Relaxed structures from a DFT study of a regular O atom near the interface of amorphous HfO2 on amorphous In2O3

They can include metastable forms and reference structures, such as a clean host or a free molecule. Learned potentials proposed many of the starting structures, and made any amorphous part.

A reaction's end (HHf40In52O158, charge +1), relaxed in r2SCAN:
251
Lattice="11 0 0 0 11 0 0 0 26.2338" pbc="T T T"
Hf 7.717 8.131 0.211
Hf 5.571 5.479 0.303
O 9.526 7.157 0.276
O 5.83 9.468 0.255
O 10.965 4.572 0.391
O 3.879 6.443 0.51
In 9.827 0.225 0.647
O 1.054 0.837 0.557
In 1.795 5.68 0.559
O 7.718 0.874 0.749
O 2.701 3.675 0.982
O 2.781 9.681 1.109
In 5.711 0.342 1.388
In 0.739 2.906 1.392
In 4.297 8.286 1.384
O 3.767 1.277 1.586
O 6.481 7.178 1.61
O 8.659 9.354 1.653
O 9.887 1.993 1.896
In 10.731 8.324 1.876
In 7.902 2.863 2.023
O 5.571 4.61 2.085
O 1.522 7.242 2.054
In 2.108 0.16 2.442
O 6.079 2.018 2.64
In 4.18 3.077 2.679
O 0.968 4.746 2.872
O 0.191 10.186 3.036
O 8.188 4.692 3.119
O 5.606 10.174 3.233
O 1.341 1.958 3.28
In 7.494 9.224 3.329
In 6.379 6.007 3.441
O 4.285 7.481 3.382
In 10.12 5.365 3.573
O 10.046 7.479 3.731
In 2.359 6.442 3.759
In 10.27 1.467 3.935
O 8.229 1.992 4.073
O 3.486 4.53 4.139
O 7.17 7.603 4.468
O 2.661 10.576 4.501
In 6.308 0.963 4.575
O 4.314 2.022 4.645
In 1.571 3.608 4.624
O 10.413 3.453 4.823
In 4.224 9.065 4.823
O 7.873 10.458 4.945
In 0.766 9.583 4.996
O 2.233 8.056 5.232
In 8.171 3.686 5.337
O 6.333 5.071 5.398
O 1.28 5.6 5.523
O 9.184 5.518 5.619
In 8.944 7.543 5.645
O 10.715 0.484 5.694
In 4.749 3.736 5.815
In 3.185 0.889 6.138
O 6.663 2.446 6.197
O 5.079 10.719 6.16
O 1.826 2.584 6.424
O 10.355 8.916 6.454
O 4.591 7.946 6.626
In 8.985 10.579 6.655
In 10.744 4.879 6.875
In 2.595 6.747 6.944
O 4.132 5.227 7.226
In 5.98 6.372 7.155
O 7.552 7.935 7.161
In 0.32 1.626 7.535
O 4.192 2.368 7.483
O 9.702 3.122 7.539
O 1.881 10.941 7.642
In 6.011 1.431 7.886
In 5.707 9.379 7.851
O 1.497 5.035 8.113
O 7.398 10.806 8.07
O 9.954 6.366 8.191
O 10.111 0.13 8.399
In 2.938 3.665 8.541
O 1.64 7.737 8.494
In 0.423 9.389 8.54
O 7.259 5.178 8.603
O 4.706 10.992 9.028
In 8.234 7.215 9.052
O 5.936 7.693 9.09
O 1.489 2.199 9.374
In 8.764 3.641 9.374
In 0.552 6.197 9.545
In 2.681 0.406 9.641
O 6.599 2.399 9.641
O 9.637 8.829 9.661
In 8.633 10.809 9.979
O 4.029 4.282 10.157
In 6.031 4.473 10.18
O 10.466 4.519 10.229
O 1.377 10 10.435
O 9.321 1.854 10.619
O 6.7 10.034 10.835
In 5.585 0.852 10.874
In 0.292 2.825 11.084
In 5.708 8.046 11.144
O 7.959 7.337 11.159
O 3.6 7.47 11.228
O 7.827 4.267 11.317
O 3.604 1.193 11.401
O 0.579 7.047 11.432
O 5.772 5.947 11.698
O 1.859 4.367 11.807
In 9.769 8.24 11.766
In 2.022 8.616 11.849
In 3.71 5.491 11.952
O 9.082 10.266 12.017
In 8.274 2.587 12.45
O 6.725 1.178 12.536
O 0.916 1.563 12.746
In 7.687 5.898 12.719
In 2.861 2.596 12.858
O 10.221 3.646 12.93
In 0.251 5.437 12.89
O 4.54 3.745 13.098
O 5.862 8.687 13.18
In 7.257 10.244 13.198
O 0.254 9.024 13.253
In 10.503 10.968 13.325
O 9.545 6.783 13.365
O 3.173 9.152 13.511
H 4.198 0.606 13.613
O 9.259 1.522 14.025
O 3.973 6.126 14.142
O 7.232 3.474 14.195
O 3.752 1.047 14.358
O 1.602 3.869 14.351
Hf 0.103 2.619 14.64
O 6.731 6.024 14.562
O 8.791 9.29 14.649
O 0.812 6.403 14.685
Hf 4.555 8.116 14.696
Hf 5.434 4.31 14.799
In 2.225 10.403 14.827
O 6.917 0.329 15.144
O 0.53 0.52 15.149
Hf 10.46 7.978 15.098
Hf 2.458 5.519 15.523
Hf 7.953 2.193 15.631
O 9.675 3.611 15.679
O 1.218 8.782 15.711
O 6.195 8.429 15.838
O 3.625 3.863 15.928
O 3.919 9.832 15.979
Hf 5.003 0.605 16.243
O 9.246 6.52 16.246
O 5.915 2.589 16.26
O 3.371 7.224 16.33
Hf 7.163 6.827 16.438
Hf 8.117 10.049 16.467
O 9.161 0.812 16.596
O 0.884 2.421 16.64
O 5.718 5.359 16.703
O 10.068 9.348 16.891
Hf 9.396 4.73 17.303
Hf 0.1 0.738 17.428
O 1.759 5.067 17.365
Hf 2.239 8.475 17.419
O 8.041 3.217 17.498
O 6.28 10.734 17.488
O 3.648 1.167 17.56
Hf 2.576 3.128 17.637
O 7.847 8.363 17.752
O 1.558 10.393 17.849
Hf 6.246 3.984 18.005
O 0.648 7.459 18.138
O 7.662 5.614 18.242
O 4.411 3.407 18.554
O 10.622 4.435 18.787
Hf 9.909 8.605 18.808
O 8.498 10.361 18.819
O 10.092 1.539 19.049
O 1.515 1.645 18.966
Hf 6.59 9.655 19.131
O 3.191 9.028 19.192
Hf 2.934 0.135 19.372
Hf 1.213 5.803 19.385
O 5.853 7.826 19.376
O 2.14 3.877 19.628
O 3.15 6.268 19.554
O 9.069 7.17 19.901
O 4.983 10.724 19.881
Hf 0.252 2.904 20.138
O 6.142 4.449 20.079
Hf 7.155 6.378 20.218
O 10.523 9.875 20.234
Hf 8.95 0.579 20.434
Hf 4.104 3.642 20.524
Hf 4.038 7.65 20.513
O 7.219 1.772 20.595
O 0.527 7.387 20.658
O 3.678 1.678 20.782
O 7.192 10.211 21.054
O 0.297 4.88 21.185
O 1.95 10.719 21.197
O 9.593 2.461 21.349
O 8.443 5.106 21.287
Hf 5.632 0.755 21.532
O 5.488 6.625 21.507
Hf 0.861 9.07 21.726
Hf 7.465 3.462 21.834
Hf 9.913 6.504 21.84
O 1.104 2.436 21.987
O 3.207 4.701 21.972
O 7.809 7.568 21.987
O 2.8 8.037 22.047
O 5.385 2.826 22.145
O 9.338 0.09 22.372
O 10.023 8.497 22.632
O 4.269 10.893 22.719
Hf 2.486 1.036 22.813
Hf 8.055 9.529 22.882
Hf 1.333 4.417 23.02
O 6.474 4.757 23.195
O 0.655 6.427 23.212
Hf 10.243 1.75 23.291
Hf 6.504 6.778 23.379
O 6.795 0.3 23.51
O 8.227 2.76 23.522
Hf 4.452 4.376 23.61
O 6.168 8.809 23.634
O 0.828 0.561 23.817
O 3 2.8 23.802
O 1.168 9.009 23.814
O 9.213 6.257 23.89
O 10.772 3.618 24.002
O 4.581 6.41 23.979
Hf 2.637 7.287 24.012
O 2.511 5.205 24.503
Hf 5.038 10.282 24.533
Hf 10.479 7.848 24.682
O 8.588 8.989 24.791
O 3.15 0.413 24.854
O 3.532 8.893 24.92
O 9.365 1.089 25.024
Hf 7.437 1.741 25.099
In 9.392 4.704 25.292
O 6.914 6.535 25.41
O 4.98 3.861 25.504
Hf 1.782 10.081 25.543
O 5.487 1.111 25.575
O 1.281 7.351 25.602
In 3.538 2.23 25.867
O 7.83 3.582 26.18
O 10.88 9.489 26.231

A reaction's end (HHf40In52O158, charge +1), relaxed in r2SCAN:
251
Lattice="11 0 0 0 11 0 0 0 26.2338" pbc="T T T"
O 10.87 9.486 0.008
Hf 7.703 8.131 0.225
Hf 5.579 5.472 0.336
O 9.51 7.146 0.275
O 5.812 9.457 0.26
O 10.982 4.569 0.417
O 3.886 6.437 0.516
In 9.819 0.227 0.63
O 1.054 0.831 0.558
In 1.797 5.696 0.599
O 7.72 0.866 0.736
O 2.715 3.679 0.98
O 2.779 9.687 1.097
In 5.72 0.335 1.393
In 0.76 2.901 1.407
In 4.28 8.281 1.406
O 3.776 1.275 1.587
O 6.499 7.157 1.633
O 8.657 9.339 1.668
O 9.899 1.979 1.884
In 10.724 8.329 1.903
In 7.925 2.862 2.049
O 5.578 4.593 2.109
O 1.529 7.27 2.081
In 2.122 0.151 2.448
O 6.099 2.009 2.637
In 4.184 3.061 2.702
O 1.028 4.771 2.89
O 8.255 4.717 3.035
O 0.198 10.189 3.068
O 5.626 10.164 3.231
O 1.375 1.957 3.281
In 7.489 9.18 3.342
O 4.257 7.497 3.386
In 6.497 5.932 3.451
In 10.157 5.331 3.606
O 10.043 7.452 3.741
In 2.362 6.439 3.795
In 10.291 1.416 3.909
O 8.253 1.985 4.086
O 3.504 4.505 4.177
O 7.169 7.567 4.499
O 2.684 10.554 4.493
In 6.344 0.943 4.566
O 4.35 1.99 4.648
O 10.435 3.414 4.741
In 1.576 3.604 4.661
In 4.241 9.04 4.845
O 7.906 10.428 4.939
In 0.803 9.581 5.036
O 2.25 8.04 5.29
O 6.42 5 5.407
In 8.308 3.578 5.496
O 1.284 5.582 5.574
In 8.97 7.514 5.647
O 10.729 0.467 5.692
O 9.243 5.484 5.673
In 4.804 3.705 5.814
In 3.209 0.86 6.128
O 6.699 2.384 6.214
O 5.107 10.675 6.157
O 1.844 2.555 6.444
O 10.381 8.885 6.471
O 4.633 7.898 6.632
In 9.01 10.545 6.657
In 10.771 4.942 7.022
In 2.637 6.723 7.001
In 6.038 6.326 7.128
O 4.193 5.183 7.245
O 7.597 7.885 7.183
O 9.653 3.095 7.414
In 0.343 1.579 7.532
O 4.223 2.316 7.463
O 1.898 10.879 7.603
In 6.019 1.352 7.865
In 5.751 9.317 7.852
O 1.582 5.023 8.147
O 7.427 10.756 8.068
O 10.098 6.474 8.301
O 10.146 0.09 8.397
In 2.975 3.596 8.523
O 7.294 5.142 8.579
O 1.716 7.692 8.594
In 0.385 9.259 8.576
O 4.738 10.93 9.009
In 8.281 7.161 9.088
O 5.971 7.639 9.104
In 8.707 3.485 9.314
O 1.532 2.143 9.371
In 2.687 0.311 9.586
O 6.651 2.372 9.592
In 0.704 6.072 9.719
O 9.579 8.843 9.704
O 10.458 4.361 9.952
In 8.656 10.8 9.978
O 4.063 4.117 10.188
In 6.048 4.479 10.159
O 1.364 9.966 10.453
O 9.351 1.806 10.624
In 5.626 0.813 10.848
O 6.74 10.022 10.853
In 0.368 2.898 11.07
In 5.718 7.993 11.144
O 7.917 7.288 11.2
O 3.613 7.397 11.212
O 7.85 4.279 11.269
O 3.639 1.02 11.353
O 1.663 4.738 11.531
O 0.466 7.159 11.476
O 5.734 5.871 11.747
In 9.688 8.261 11.824
In 2.045 8.568 11.835
In 3.651 5.378 11.913
O 9.092 10.293 12.048
In 8.312 2.623 12.399
O 6.743 1.244 12.515
O 0.986 1.629 12.744
In 7.655 5.832 12.782
O 10.247 3.693 12.859
In 3.074 2.177 12.983
In 0.224 5.526 12.975
O 4.453 3.658 13.114
O 5.849 8.758 13.146
In 7.254 10.307 13.197
In 10.521 0.028 13.307
O 9.476 6.803 13.426
O 0.247 9.078 13.371
O 3.122 8.905 13.575
O 9.292 1.61 14.001
O 3.923 6.007 14.138
O 7.262 3.708 14.156
O 1.551 4.045 14.271
O 6.48 6.248 14.531
O 3.546 1.047 14.638
Hf 0.168 2.675 14.607
Hf 4.736 7.897 14.624
H 4.448 10.219 14.601
O 8.751 9.365 14.668
Hf 5.35 4.39 14.777
O 0.762 6.518 14.76
In 2.206 10.316 14.791
O 0.524 0.529 15.132
O 6.928 0.455 15.127
Hf 10.456 8.101 15.146
Hf 2.399 5.581 15.531
O 4.313 9.903 15.517
Hf 7.993 2.29 15.564
O 9.722 3.675 15.644
O 3.585 3.917 15.949
O 6.27 8.465 15.863
O 1.243 8.834 15.863
Hf 4.986 0.855 16.182
O 5.925 2.707 16.187
O 9.203 6.557 16.233
O 3.363 7.326 16.306
Hf 7.181 6.872 16.488
Hf 8.052 10.14 16.465
O 9.141 0.897 16.572
O 0.903 2.437 16.599
O 5.721 5.395 16.707
O 10.036 9.458 16.898
Hf 9.412 4.77 17.281
Hf 0.098 0.724 17.384
O 8.039 3.281 17.443
O 1.68 5.096 17.355
O 6.192 10.782 17.444
O 3.637 1.138 17.585
Hf 2.545 3.179 17.635
Hf 2.151 8.341 17.589
O 7.847 8.41 17.778
Hf 6.251 4.034 18.012
O 1.497 10.333 17.954
O 0.454 7.419 18.145
O 7.664 5.646 18.269
O 4.413 3.404 18.545
O 10.585 4.419 18.795
Hf 9.806 8.661 18.807
O 8.421 10.446 18.789
O 1.522 1.698 18.933
O 10.112 1.514 19.039
O 3.294 9.119 19.134
Hf 6.521 9.729 19.105
O 2.97 6.55 19.321
Hf 2.93 0.176 19.37
Hf 1.111 5.812 19.42
O 5.842 7.871 19.367
O 2.147 3.95 19.624
O 9.039 7.208 19.93
O 4.976 10.799 19.915
Hf 0.242 2.899 20.13
O 6.117 4.48 20.078
Hf 7.13 6.419 20.237
O 10.425 9.886 20.267
Hf 8.932 0.597 20.433
Hf 4.103 3.617 20.529
Hf 4.003 7.698 20.479
O 7.2 1.803 20.599
O 0.501 7.408 20.689
O 3.626 1.696 20.822
O 7.182 10.225 21.051
O 0.262 4.888 21.189
O 1.906 10.732 21.184
O 9.586 2.468 21.332
O 8.426 5.126 21.282
O 5.435 6.665 21.477
Hf 5.647 0.768 21.58
Hf 0.813 9.101 21.742
Hf 7.448 3.489 21.837
O 3.206 4.74 21.927
Hf 9.88 6.522 21.865
O 1.09 2.457 21.98
O 7.777 7.57 22.011
O 2.771 8.071 22.016
O 5.374 2.839 22.153
O 9.309 0.114 22.386
O 9.988 8.511 22.655
O 4.245 10.901 22.724
Hf 2.474 1.049 22.805
Hf 8.037 9.547 22.888
Hf 1.318 4.425 23.016
O 6.439 4.797 23.168
O 0.648 6.438 23.204
Hf 10.228 1.769 23.287
Hf 6.443 6.812 23.385
O 6.773 0.323 23.503
O 8.208 2.777 23.514
Hf 4.423 4.404 23.605
O 6.141 8.842 23.626
O 0.808 0.574 23.803
O 2.987 2.821 23.783
O 1.14 9.019 23.821
O 9.219 6.26 23.909
O 4.531 6.446 23.943
O 10.761 3.638 24.004
Hf 2.598 7.302 23.996
O 2.504 5.213 24.483
Hf 5.011 10.293 24.544
Hf 10.46 7.857 24.702
O 8.563 9.002 24.805
O 3.132 0.439 24.855
O 3.504 8.911 24.904
O 9.356 1.116 25.02
Hf 7.428 1.77 25.109
In 9.405 4.727 25.332
O 6.872 6.557 25.404
O 4.985 3.881 25.488
Hf 1.771 10.1 25.549
O 5.482 1.12 25.58
O 1.266 7.34 25.606
In 3.548 2.245 25.868
O 7.829 3.593 26.188

A reaction's end (HHf40In52O158, charge +1), relaxed in r2SCAN:
251
Lattice="11 0 0 0 11 0 0 0 26.2338" pbc="T T T"
O 10.887 9.493 0.003
Hf 7.722 8.141 0.213
O 5.842 9.473 0.249
Hf 5.565 5.493 0.321
O 9.53 7.157 0.267
O 10.994 4.577 0.395
O 3.881 6.467 0.52
In 9.843 0.236 0.631
O 1.068 0.837 0.561
In 1.802 5.706 0.586
O 7.736 0.873 0.74
O 2.722 3.688 0.986
O 2.796 9.681 1.109
In 5.73 0.349 1.383
In 0.764 2.915 1.405
In 4.323 8.301 1.421
O 3.782 1.279 1.583
O 6.492 7.195 1.638
O 8.661 9.342 1.667
O 9.906 1.994 1.883
In 10.715 8.332 1.897
In 7.927 2.864 2.035
O 5.569 4.615 2.096
O 1.504 7.26 2.081
In 2.123 0.156 2.444
O 6.095 2.025 2.634
In 4.182 3.074 2.691
O 1.001 4.763 2.888
O 8.235 4.71 3.059
O 0.189 10.198 3.055
O 5.613 10.164 3.214
O 1.37 1.96 3.283
In 7.478 9.177 3.331
In 6.473 5.944 3.45
O 4.249 7.497 3.399
In 10.141 5.351 3.609
In 2.35 6.444 3.788
O 10.023 7.473 3.751
In 10.289 1.432 3.908
O 8.246 1.976 4.08
O 3.49 4.513 4.17
O 7.146 7.575 4.503
O 2.663 10.556 4.495
In 6.324 0.946 4.558
O 4.333 1.993 4.642
In 1.564 3.61 4.653
O 10.419 3.427 4.765
In 4.216 9.044 4.851
O 7.864 10.42 4.948
In 0.768 9.58 5.02
O 2.22 8.047 5.284
O 6.386 5.009 5.41
In 8.27 3.588 5.465
O 1.257 5.592 5.558
O 10.705 0.467 5.688
O 9.202 5.494 5.658
In 8.933 7.523 5.663
In 4.776 3.708 5.811
In 3.182 0.867 6.125
O 6.678 2.384 6.208
O 5.076 10.679 6.167
O 1.821 2.558 6.435
O 10.345 8.898 6.474
O 4.589 7.903 6.644
In 8.974 10.568 6.655
In 10.732 4.927 6.983
In 2.593 6.732 6.994
In 5.994 6.33 7.135
O 4.15 5.189 7.241
O 7.543 7.887 7.193
O 9.62 3.097 7.423
In 0.316 1.589 7.526
O 4.196 2.329 7.465
O 1.871 10.893 7.608
In 5.99 1.363 7.868
In 5.708 9.325 7.864
O 1.533 5.015 8.124
O 7.39 10.762 8.087
O 10.029 6.45 8.278
O 10.106 0.106 8.391
In 2.955 3.62 8.527
O 7.246 5.157 8.599
O 1.665 7.696 8.593
In 0.341 9.277 8.554
O 4.706 10.951 9.027
In 8.227 7.167 9.096
O 5.911 7.662 9.134
In 8.668 3.495 9.318
O 1.507 2.163 9.364
In 2.657 0.34 9.594
O 6.608 2.389 9.598
In 0.638 6.06 9.679
O 9.528 8.848 9.697
O 10.41 4.362 9.994
In 8.616 10.808 9.985
O 4.015 4.171 10.199
In 6.004 4.494 10.181
O 1.288 10.014 10.42
O 9.312 1.809 10.621
In 5.585 0.842 10.864
O 6.676 10.024 10.903
In 0.349 2.884 11.068
O 7.85 7.31 11.218
In 5.665 8.02 11.185
O 7.803 4.283 11.293
O 3.538 7.476 11.33
O 3.596 1.03 11.389
O 0.373 7.133 11.42
O 1.643 4.746 11.53
O 5.687 5.912 11.746
In 9.616 8.263 11.823
In 1.88 8.581 11.781
In 3.618 5.421 11.965
O 9.037 10.305 12.059
In 8.289 2.616 12.409
O 6.702 1.265 12.527
O 0.967 1.602 12.724
In 7.616 5.832 12.788
O 10.229 3.67 12.864
In 0.181 5.508 12.925
In 3.049 2.229 13.03
O 4.451 3.7 13.118
H 3.866 9.68 13.053
O 5.658 8.868 13.216
In 7.201 10.321 13.21
In 10.532 0.008 13.273
O 0.198 9.027 13.262
O 9.453 6.776 13.414
O 3.091 9.253 13.462
O 9.263 1.575 13.992
O 7.253 3.679 14.179
O 1.604 3.933 14.227
O 3.921 6.086 14.159
O 3.667 1.027 14.611
Hf 0.132 2.657 14.594
O 6.522 6.244 14.558
O 0.76 6.44 14.713
O 8.743 9.292 14.67
Hf 5.363 4.377 14.801
Hf 4.674 8.018 14.835
In 2.259 10.505 14.995
O 6.927 0.379 15.136
O 0.475 0.547 15.113
Hf 10.455 8.051 15.105
Hf 2.399 5.51 15.512
Hf 7.96 2.254 15.577
O 9.712 3.649 15.642
O 1.266 8.796 15.667
O 3.606 3.892 15.933
O 6.249 8.47 15.92
O 3.963 9.733 16.004
Hf 4.986 0.654 16.184
O 5.923 2.628 16.209
O 9.248 6.525 16.243
O 3.375 7.173 16.356
Hf 7.222 6.846 16.489
Hf 8.117 10.104 16.477
O 9.148 0.874 16.573
O 0.919 2.431 16.591
O 5.759 5.37 16.709
O 10.097 9.407 16.88
Hf 9.431 4.734 17.293
Hf 0.093 0.766 17.402
O 1.719 5.057 17.361
Hf 2.266 8.485 17.403
O 8.062 3.239 17.454
O 6.287 10.746 17.478
O 3.701 1.178 17.608
Hf 2.588 3.13 17.645
O 7.9 8.379 17.766
O 1.602 10.438 17.753
Hf 6.273 3.994 18.005
O 0.655 7.483 18.116
O 7.697 5.62 18.252
O 4.425 3.453 18.538
O 10.623 4.443 18.799
Hf 9.927 8.627 18.806
O 8.513 10.393 18.802
O 1.517 1.659 18.943
O 10.099 1.564 19.033
Hf 6.599 9.676 19.115
O 3.168 9.051 19.182
O 5.863 7.835 19.343
Hf 2.957 0.154 19.355
Hf 1.221 5.82 19.38
O 3.151 6.304 19.537
O 2.156 3.891 19.623
O 9.075 7.205 19.908
O 4.985 10.692 19.909
Hf 0.265 2.918 20.136
O 6.159 4.467 20.076
Hf 7.166 6.403 20.229
O 10.546 9.903 20.217
Hf 8.96 0.6 20.424
Hf 4.124 3.652 20.519
Hf 4.049 7.681 20.5
O 7.225 1.79 20.582
O 0.531 7.41 20.642
O 3.704 1.689 20.756
O 7.219 10.227 21.041
O 0.316 4.899 21.179
O 1.96 10.742 21.194
O 9.606 2.476 21.339
O 8.459 5.122 21.28
Hf 5.651 0.76 21.537
O 5.496 6.663 21.499
Hf 0.877 9.09 21.722
Hf 7.475 3.479 21.827
Hf 9.925 6.522 21.839
O 1.119 2.454 21.983
O 3.224 4.71 21.962
O 7.819 7.577 21.994
O 2.808 8.055 22.035
O 5.397 2.837 22.141
O 9.352 0.106 22.362
O 10.034 8.516 22.627
O 4.275 10.918 22.722
Hf 2.491 1.05 22.817
Hf 8.068 9.547 22.878
Hf 1.344 4.432 23.018
O 6.479 4.78 23.177
O 0.669 6.446 23.202
Hf 10.251 1.768 23.286
Hf 6.507 6.798 23.387
O 6.803 0.314 23.494
O 8.231 2.767 23.509
Hf 4.46 4.391 23.608
O 6.176 8.828 23.626
O 0.833 0.58 23.814
O 3.014 2.813 23.802
O 1.176 9.025 23.812
O 9.228 6.272 23.892
O 10.777 3.639 23.995
O 4.585 6.428 23.968
Hf 2.642 7.301 24.007
O 2.525 5.219 24.493
Hf 5.044 10.294 24.532
Hf 10.488 7.864 24.683
O 8.594 9 24.791
O 3.155 0.425 24.86
O 3.541 8.908 24.907
O 9.374 1.099 25.012
Hf 7.45 1.761 25.099
In 9.413 4.731 25.312
O 6.907 6.547 25.42
O 4.996 3.881 25.502
O 5.502 1.124 25.569
O 1.292 7.362 25.601
Hf 1.797 10.085 25.553
In 3.554 2.243 25.869
O 7.857 3.583 26.177

A reaction's end (HHf40In52O158, charge +1), relaxed in HSE06:
251
Lattice="11 0 0 0 11 0 0 0 26.2338" pbc="T T T"
O 10.86 9.487 0.024
O 9.503 7.16 0.308
Hf 7.699 8.107 0.256
O 5.758 9.441 0.3
O 10.982 4.531 0.416
Hf 5.56 5.497 0.36
O 3.857 6.438 0.523
In 9.809 0.219 0.638
O 1.03 0.846 0.561
In 1.773 5.673 0.617
O 7.72 0.835 0.733
O 2.705 3.665 0.981
O 2.722 9.721 1.087
In 5.718 0.334 1.407
In 0.756 2.88 1.407
In 4.178 8.298 1.37
O 3.779 1.284 1.606
O 6.516 7.093 1.624
O 8.633 9.327 1.699
O 9.894 1.947 1.911
In 10.723 8.326 1.915
In 7.942 2.849 2.047
O 5.577 4.598 2.127
O 1.519 7.254 2.073
In 2.104 0.164 2.452
O 6.12 2.011 2.63
In 4.203 3.068 2.705
O 1.028 4.771 2.894
O 8.305 4.714 2.974
O 0.216 10.162 3.077
O 1.358 1.962 3.283
O 5.646 10.221 3.268
In 6.596 5.9 3.433
O 4.191 7.599 3.354
In 7.476 9.223 3.373
In 10.17 5.321 3.611
O 10.08 7.426 3.75
In 2.358 6.465 3.795
In 10.29 1.454 3.94
O 8.259 2.034 4.114
O 3.499 4.519 4.169
O 7.217 7.561 4.458
O 2.673 10.583 4.51
In 6.353 0.979 4.574
O 4.372 2.029 4.654
In 1.591 3.617 4.652
O 10.455 3.431 4.772
In 4.218 9.077 4.846
In 0.802 9.595 5.038
O 7.905 10.466 4.956
O 2.242 8.055 5.3
O 6.434 5.014 5.403
In 8.324 3.577 5.553
O 1.304 5.589 5.577
In 8.99 7.508 5.631
O 10.72 0.475 5.696
O 9.248 5.48 5.669
In 4.808 3.744 5.807
In 3.219 0.893 6.127
O 6.703 2.403 6.23
O 5.092 10.708 6.164
O 1.838 2.552 6.425
O 10.374 8.897 6.457
O 4.65 7.938 6.617
In 9.015 10.546 6.663
In 10.788 4.95 7.006
In 2.635 6.739 6.994
In 6.041 6.357 7.117
O 4.198 5.23 7.221
O 7.615 7.865 7.16
O 9.669 3.119 7.438
In 0.357 1.583 7.533
O 4.226 2.362 7.456
O 1.91 10.912 7.616
In 5.745 9.354 7.842
In 6.015 1.378 7.868
O 7.428 10.774 8.059
O 1.581 5.025 8.152
O 10.087 6.442 8.305
O 10.155 0.097 8.393
In 2.978 3.615 8.53
O 7.289 5.158 8.59
O 1.688 7.691 8.568
In 0.406 9.288 8.586
O 4.747 10.961 9.002
In 8.288 7.176 9.067
O 5.985 7.689 9.086
In 8.726 3.511 9.335
O 1.542 2.161 9.377
In 2.704 0.339 9.587
O 6.646 2.383 9.594
In 0.688 6.079 9.709
O 9.598 8.853 9.693
O 10.463 4.373 9.994
In 8.664 10.805 9.977
O 4.075 4.159 10.165
In 6.06 4.481 10.156
O 1.418 9.962 10.436
O 9.346 1.816 10.62
In 5.65 0.818 10.842
O 6.755 10.037 10.838
In 0.383 2.913 11.085
In 5.73 7.996 11.125
O 7.933 7.298 11.172
O 3.632 7.402 11.223
O 3.671 1.042 11.336
O 7.845 4.276 11.285
O 1.671 4.754 11.544
O 0.479 7.172 11.462
O 5.744 5.88 11.725
In 9.701 8.262 11.809
In 2.061 8.565 11.823
In 3.661 5.381 11.903
O 9.107 10.287 12.043
In 8.32 2.623 12.405
O 6.77 1.228 12.505
O 1.002 1.638 12.741
In 7.657 5.857 12.754
O 10.257 3.696 12.864
In 3.097 2.148 12.982
In 0.23 5.529 12.972
O 4.429 3.662 13.108
O 5.859 8.758 13.123
In 7.264 10.3 13.19
In 10.514 0.028 13.319
O 9.48 6.802 13.395
O 0.243 9.088 13.371
O 3.121 8.93 13.558
O 9.3 1.61 13.997
O 3.929 6.01 14.135
O 7.248 3.667 14.161
O 1.532 4.063 14.29
O 6.498 6.224 14.511
O 3.55 1.026 14.633
Hf 0.169 2.678 14.604
Hf 4.733 7.903 14.604
H 4.429 10.229 14.589
O 0.763 6.529 14.745
O 8.748 9.365 14.661
Hf 5.354 4.383 14.769
In 2.201 10.305 14.792
O 6.932 0.447 15.129
O 0.535 0.528 15.122
Hf 10.458 8.101 15.137
Hf 2.4 5.583 15.525
O 4.318 9.897 15.499
Hf 7.991 2.279 15.566
O 9.713 3.657 15.652
O 6.263 8.442 15.841
O 3.588 3.923 15.946
O 1.239 8.839 15.868
Hf 4.99 0.838 16.185
O 5.92 2.692 16.195
O 9.196 6.538 16.226
O 3.353 7.335 16.292
Hf 7.179 6.861 16.476
Hf 8.055 10.13 16.462
O 9.147 0.882 16.571
O 0.907 2.431 16.596
O 5.729 5.382 16.685
O 10.022 9.427 16.895
Hf 9.401 4.758 17.28
O 1.689 5.095 17.35
Hf 0.102 0.726 17.385
O 8.028 3.274 17.441
O 6.196 10.764 17.441
O 3.636 1.124 17.581
Hf 2.547 3.181 17.628
Hf 2.148 8.337 17.594
O 7.83 8.402 17.771
Hf 6.243 4.027 18.003
O 1.485 10.326 17.969
O 0.447 7.413 18.146
O 7.651 5.637 18.263
O 4.41 3.394 18.547
O 10.587 4.41 18.784
Hf 9.796 8.646 18.811
O 8.422 10.427 18.795
O 1.528 1.699 18.926
O 10.121 1.495 19.044
O 3.302 9.124 19.122
Hf 6.521 9.719 19.107
O 2.944 6.581 19.311
Hf 2.927 0.173 19.372
Hf 1.103 5.806 19.413
O 5.836 7.869 19.382
O 2.15 3.95 19.617
O 9.009 7.21 19.939
O 4.981 10.789 19.924
Hf 0.244 2.89 20.128
O 6.109 4.469 20.073
Hf 7.117 6.408 20.249
O 10.417 9.87 20.273
Hf 8.941 0.575 20.442
Hf 4.105 3.6 20.531
Hf 3.988 7.708 20.479
O 7.209 1.789 20.625
O 0.469 7.398 20.683
O 3.625 1.68 20.828
O 7.187 10.213 21.056
O 0.256 4.871 21.178
O 1.901 10.717 21.19
O 9.605 2.432 21.336
O 8.418 5.113 21.285
O 5.414 6.667 21.473
Hf 5.658 0.75 21.588
Hf 0.797 9.086 21.749
Hf 7.431 3.484 21.851
O 3.207 4.719 21.923
Hf 9.872 6.509 21.873
O 1.099 2.446 21.977
O 7.765 7.542 22.041
O 2.748 8.071 22.011
O 5.373 2.826 22.149
O 9.31 0.088 22.395
O 9.974 8.486 22.667
O 4.248 10.903 22.737
Hf 2.486 1.05 22.797
Hf 8.029 9.529 22.902
Hf 1.32 4.413 23
O 6.417 4.8 23.16
O 0.668 6.427 23.168
Hf 10.231 1.746 23.286
Hf 6.393 6.819 23.391
O 6.769 0.308 23.515
O 8.209 2.76 23.515
Hf 4.404 4.4 23.617
O 6.122 8.846 23.627
O 0.824 0.559 23.805
O 2.995 2.812 23.787
O 1.109 9 23.837
O 9.267 6.223 23.942
O 4.495 6.448 23.939
O 10.772 3.61 23.994
Hf 2.56 7.291 24.001
O 2.497 5.198 24.465
Hf 4.992 10.287 24.561
Hf 10.44 7.842 24.723
O 8.542 8.972 24.814
O 3.138 0.456 24.865
O 3.461 8.922 24.912
O 9.363 1.095 25.022
Hf 7.437 1.742 25.113
In 9.425 4.666 25.318
O 6.843 6.561 25.397
O 4.986 3.892 25.499
Hf 1.737 10.142 25.526
O 5.487 1.107 25.596
O 1.23 7.279 25.602
In 3.568 2.252 25.879
O 7.868 3.547 26.187
